Relaxed structures from a DFT study of Cp adsorbed on Sc/Si-terminated ScSi(010) (axes c < a < b)

They can include metastable forms and reference structures, such as a clean host or a free molecule. Learned potentials proposed many of the starting structures, and made any amorphous part.

A slab (C5H5Sc32Si32), relaxed in rev-vdW-DF2 with the first 32 atoms held:
74
Lattice="10.8048 0 0 -0.896 10.7675 0 0 0 25" pbc="T T F"
Sc 0.619 0.673 6
Sc 6.022 0.673 6
Sc 3.096 3.365 6
Sc 8.499 3.365 6
Sc 0.171 6.057 6
Sc 5.574 6.057 6
Sc 2.648 8.749 6
Sc 8.051 8.749 6
Si 3.321 0.673 6.562
Si 8.723 0.673 6.562
Si 0.395 3.365 6.562
Si 5.798 3.365 6.562
Si 2.873 6.057 6.562
Si 8.275 6.057 6.562
Si -0.053 8.749 6.562
Si 5.35 8.749 6.562
Si 4.559 2.019 8.182
Si 9.961 2.019 8.182
Si 1.634 4.711 8.182
Si 7.036 4.711 8.182
Si 4.111 7.403 8.182
Si 9.514 7.403 8.182
Si 1.186 10.095 8.182
Si 6.588 10.095 8.182
Sc 1.858 2.019 8.744
Sc 7.26 2.019 8.744
Sc 4.335 4.711 8.744
Sc 9.738 4.711 8.744
Sc 1.41 7.403 8.744
Sc 6.812 7.403 8.744
Sc 3.887 10.095 8.744
Sc 9.289 10.095 8.744
Sc 4.562 2.022 10.938
Sc 9.961 2.014 10.931
Sc 1.635 4.715 10.932
Sc 7.033 4.707 10.938
Sc 4.107 7.401 10.931
Sc 6.594 10.095 10.932
Sc 9.517 7.407 10.954
Sc 1.182 10.091 10.954
Si 1.856 2.012 11.489
Si 7.26 2.018 11.497
Si 4.334 4.71 11.498
Si 9.741 4.718 11.49
Si 1.4 7.41 11.527
Si 6.819 7.406 11.491
Si 3.881 10.091 11.488
Si 9.297 10.086 11.528
Si 0.615 0.686 13.129
Si 0.174 6.048 13.136
Si 2.662 8.745 13.125
Si 8.042 8.751 13.14
Si 6.012 0.671 13.159
Si 3.096 3.356 13.159
Si 8.5 3.371 13.158
Si 5.579 6.058 13.159
Sc 3.304 0.653 13.596
Sc 8.717 0.679 13.571
Sc 0.396 3.366 13.561
Sc 5.798 3.364 13.58
Sc 2.877 6.054 13.573
Sc 8.283 6.065 13.586
Sc 5.348 8.748 13.561
Sc -0.048 8.755 13.955
C 0.904 9.594 16.122
H 10.784 0.12 16.225
C -0.24 7.609 16.232
H 2.001 7.644 16.172
C 1.054 8.18 16.152
C -0.484 9.89 16.195
H 1.721 10.318 16.166
H -0.458 6.545 16.292
H 8.538 8.555 16.325
C 9.617 8.665 16.259

A slab (C5H5Sc32Si32), relaxed in rev-vdW-DF2 with the first 32 atoms held:
74
Lattice="10.8048 0 0 -0.896 10.7675 0 0 0 25" pbc="T T F"
Sc 0.619 0.673 6
Sc 6.022 0.673 6
Sc 3.096 3.365 6
Sc 8.499 3.365 6
Sc 0.171 6.057 6
Sc 5.574 6.057 6
Sc 2.648 8.749 6
Sc 8.051 8.749 6
Si 3.321 0.673 6.562
Si 8.723 0.673 6.562
Si 0.395 3.365 6.562
Si 5.798 3.365 6.562
Si 2.873 6.057 6.562
Si 8.275 6.057 6.562
Si -0.053 8.749 6.562
Si 5.35 8.749 6.562
Si 4.559 2.019 8.182
Si 9.961 2.019 8.182
Si 1.634 4.711 8.182
Si 7.036 4.711 8.182
Si 4.111 7.403 8.182
Si 9.514 7.403 8.182
Si 1.186 10.095 8.182
Si 6.588 10.095 8.182
Sc 1.858 2.019 8.744
Sc 7.26 2.019 8.744
Sc 4.335 4.711 8.744
Sc 9.738 4.711 8.744
Sc 1.41 7.403 8.744
Sc 6.812 7.403 8.744
Sc 3.887 10.095 8.744
Sc 9.289 10.095 8.744
Sc 4.563 2.022 10.938
Sc 9.96 2.015 10.931
Sc 1.635 4.716 10.932
Sc 7.034 4.707 10.938
Sc 4.107 7.402 10.932
Sc 6.593 10.097 10.931
Sc 9.518 7.406 10.954
Sc 1.183 10.09 10.954
Si 1.854 2.013 11.488
Si 7.261 2.018 11.498
Si 4.335 4.711 11.496
Si 9.74 4.718 11.492
Si 1.401 7.411 11.529
Si 6.819 7.407 11.489
Si 3.881 10.092 11.49
Si 9.299 10.086 11.526
Si 0.615 0.686 13.126
Si 0.175 6.048 13.139
Si 2.662 8.746 13.134
Si 8.042 8.751 13.131
Si 6.015 0.672 13.159
Si 3.096 3.356 13.159
Si 8.5 3.371 13.159
Si 5.582 6.058 13.158
Sc 3.305 0.659 13.592
Sc 8.722 0.674 13.574
Sc 0.395 3.363 13.561
Sc 5.797 3.365 13.58
Sc 2.88 6.051 13.57
Sc 8.284 6.069 13.589
Sc 5.353 8.75 13.561
Sc -0.047 8.753 13.955
C 9.9 9.664 16.131
H 1.889 0.076 16.193
H 8.688 7.792 16.241
C 9.668 8.265 16.191
C 1.131 8.601 16.232
C 0.501 9.871 16.152
H 9.141 10.444 16.151
H 0.279 6.539 16.315
C 0.122 7.612 16.254
H 2.203 8.427 16.278

A slab (C5H5Sc32Si32), relaxed in rev-vdW-DF2 with the first 32 atoms held:
74
Lattice="10.8048 0 0 -0.896 10.7675 0 0 0 25" pbc="T T F"
Sc 0.619 0.673 6
Sc 6.022 0.673 6
Sc 3.096 3.365 6
Sc 8.499 3.365 6
Sc 0.171 6.057 6
Sc 5.574 6.057 6
Sc 2.648 8.749 6
Sc 8.051 8.749 6
Si 3.321 0.673 6.562
Si 8.723 0.673 6.562
Si 0.395 3.365 6.562
Si 5.798 3.365 6.562
Si 2.873 6.057 6.562
Si 8.275 6.057 6.562
Si -0.053 8.749 6.562
Si 5.35 8.749 6.562
Si 4.559 2.019 8.182
Si 9.961 2.019 8.182
Si 1.634 4.711 8.182
Si 7.036 4.711 8.182
Si 4.111 7.403 8.182
Si 9.514 7.403 8.182
Si 1.186 10.095 8.182
Si 6.588 10.095 8.182
Sc 1.858 2.019 8.744
Sc 7.26 2.019 8.744
Sc 4.335 4.711 8.744
Sc 9.738 4.711 8.744
Sc 1.41 7.403 8.744
Sc 6.812 7.403 8.744
Sc 3.887 10.095 8.744
Sc 9.289 10.095 8.744
Sc 4.549 2.027 10.947
Sc 9.966 2.002 10.948
Sc 1.642 4.704 10.916
Sc 7.019 4.714 10.948
Sc 4.131 7.4 10.947
Sc 9.506 7.41 10.916
Sc 1.183 10.114 10.947
Sc 6.598 10.085 10.947
Si 1.847 2.027 11.533
Si 7.261 2.019 11.489
Si 4.328 4.722 11.532
Si 9.722 4.695 11.451
Si 1.426 7.421 11.451
Si 6.822 7.391 11.533
Si 3.888 10.094 11.491
Si 9.302 10.088 11.531
Si 0.171 6.057 12.926
Si 8.498 3.363 13.131
Si 2.65 8.748 13.137
Si 0.62 0.674 13.209
Si 6.022 0.673 13.16
Si 3.089 3.373 13.174
Si 5.577 6.057 13.209
Si 8.059 8.743 13.174
Sc 3.327 0.667 13.585
Sc 8.718 0.679 13.585
Sc 5.804 3.36 13.584
Sc 5.344 8.754 13.586
Sc 0.376 3.475 13.667
Sc 8.385 6.048 13.666
Sc 2.768 6.068 13.654
Sc -0.033 8.647 13.653
C 0.61 4.879 15.99
C 10.029 5.201 15.998
C 1.341 6.101 15.993
C 9.904 6.617 16.003
C 0.411 7.171 15.999
H 9.216 4.487 16.129
H 1.043 3.892 16.192
H 2.416 6.2 16.196
H 8.984 7.181 16.18
H 0.672 8.222 16.169

A slab (C5H5Sc32Si32), relaxed in rev-vdW-DF2 with the first 32 atoms held:
74
Lattice="10.8048 0 0 -0.896 10.7675 0 0 0 25" pbc="T T F"
Sc 0.619 0.673 6
Sc 6.022 0.673 6
Sc 3.096 3.365 6
Sc 8.499 3.365 6
Sc 0.171 6.057 6
Sc 5.574 6.057 6
Sc 2.648 8.749 6
Sc 8.051 8.749 6
Si 3.321 0.673 6.562
Si 8.723 0.673 6.562
Si 0.395 3.365 6.562
Si 5.798 3.365 6.562
Si 2.873 6.057 6.562
Si 8.275 6.057 6.562
Si -0.053 8.749 6.562
Si 5.35 8.749 6.562
Si 4.559 2.019 8.182
Si 9.961 2.019 8.182
Si 1.634 4.711 8.182
Si 7.036 4.711 8.182
Si 4.111 7.403 8.182
Si 9.514 7.403 8.182
Si 1.186 10.095 8.182
Si 6.588 10.095 8.182
Sc 1.858 2.019 8.744
Sc 7.26 2.019 8.744
Sc 4.335 4.711 8.744
Sc 9.738 4.711 8.744
Sc 1.41 7.403 8.744
Sc 6.812 7.403 8.744
Sc 3.887 10.095 8.744
Sc 9.289 10.095 8.744
Sc 4.556 2.038 10.947
Sc 9.971 2.009 10.947
Sc 1.639 4.694 10.948
Sc 7.026 4.719 10.947
Sc 4.119 7.396 10.916
Sc 9.496 7.406 10.948
Sc 1.179 10.102 10.916
Sc 6.608 10.092 10.947
Si 1.87 2.012 11.531
Si 7.261 2.019 11.491
Si 4.324 4.719 11.533
Si 9.738 4.711 11.489
Si 1.395 7.387 11.451
Si 6.805 7.414 11.532
Si 3.904 10.113 11.451
Si 9.3 10.083 11.533
Si 2.648 8.749 12.926
Si 6.023 0.673 13.137
Si 0.171 6.055 13.131
Si 0.627 0.668 13.174
Si 3.097 3.366 13.209
Si 8.5 3.365 13.16
Si 5.566 6.065 13.175
Si 8.054 8.749 13.209
Sc 8.717 0.679 13.586
Sc 0.391 3.371 13.585
Sc 5.804 3.359 13.585
Sc 8.281 6.052 13.584
Sc 3.34 0.572 13.654
Sc 2.853 6.166 13.666
Sc 0.057 8.74 13.665
Sc 5.245 8.759 13.654
C 3.067 7.565 15.99
C 1.689 7.915 15.998
C 3.823 8.773 15.993
C 1.591 9.333 16.003
C 2.913 9.861 15.999
H 0.862 7.216 16.13
H 4.091 0.139 16.166
H 3.481 6.571 16.194
H 4.899 8.85 16.198
H 0.682 9.914 16.178

A slab (C5H5Sc32Si32), relaxed in rev-vdW-DF2 with the first 32 atoms held:
74
Lattice="10.8048 0 0 -0.896 10.7675 0 0 0 25" pbc="T T F"
Sc 0.619 0.673 6
Sc 6.022 0.673 6
Sc 3.096 3.365 6
Sc 8.499 3.365 6
Sc 0.171 6.057 6
Sc 5.574 6.057 6
Sc 2.648 8.749 6
Sc 8.051 8.749 6
Si 3.321 0.673 6.562
Si 8.723 0.673 6.562
Si 0.395 3.365 6.562
Si 5.798 3.365 6.562
Si 2.873 6.057 6.562
Si 8.275 6.057 6.562
Si -0.053 8.749 6.562
Si 5.35 8.749 6.562
Si 4.559 2.019 8.182
Si 9.961 2.019 8.182
Si 1.634 4.711 8.182
Si 7.036 4.711 8.182
Si 4.111 7.403 8.182
Si 9.514 7.403 8.182
Si 1.186 10.095 8.182
Si 6.588 10.095 8.182
Sc 1.858 2.019 8.744
Sc 7.26 2.019 8.744
Sc 4.335 4.711 8.744
Sc 9.738 4.711 8.744
Sc 1.41 7.403 8.744
Sc 6.812 7.403 8.744
Sc 3.887 10.095 8.744
Sc 9.289 10.095 8.744
Sc 4.569 2.009 10.947
Sc 9.957 2.034 10.948
Sc 1.625 4.719 10.947
Sc 7.04 4.69 10.947
Sc 4.091 7.403 10.946
Sc 9.521 7.394 10.916
Sc 1.203 10.09 10.948
Sc 6.581 10.1 10.916
Si 1.857 2.017 11.489
Si 7.272 2.009 11.533
Si 4.335 4.709 11.491
Si 9.726 4.716 11.531
Si 1.4 7.412 11.533
Si 6.796 7.383 11.451
Si 3.894 10.082 11.531
Si 9.304 10.11 11.451
Si 8.05 8.747 12.926
Si 0.621 0.673 13.131
Si 5.574 6.054 13.137
Si 6.028 0.664 13.175
Si 3.096 3.363 13.16
Si 8.498 3.361 13.209
Si 0.163 6.061 13.174
Si 2.646 8.747 13.209
Sc 3.314 0.676 13.585
Sc 0.4 3.357 13.584
Sc 5.792 3.369 13.586
Sc 2.879 6.049 13.585
Sc 8.741 0.562 13.666
Sc 8.256 6.158 13.653
Sc 5.452 8.736 13.652
Sc -0.164 8.756 13.667
C 8.043 7.578 15.991
C 9.245 8.343 15.99
C 6.948 8.479 15.998
C 8.884 9.719 15.999
C 7.465 9.805 16.003
H 9.574 10.552 16.13
H 7.97 6.5 16.188
H -0.561 7.936 16.184
H 5.905 8.188 16.175
H 6.873 10.707 16.187
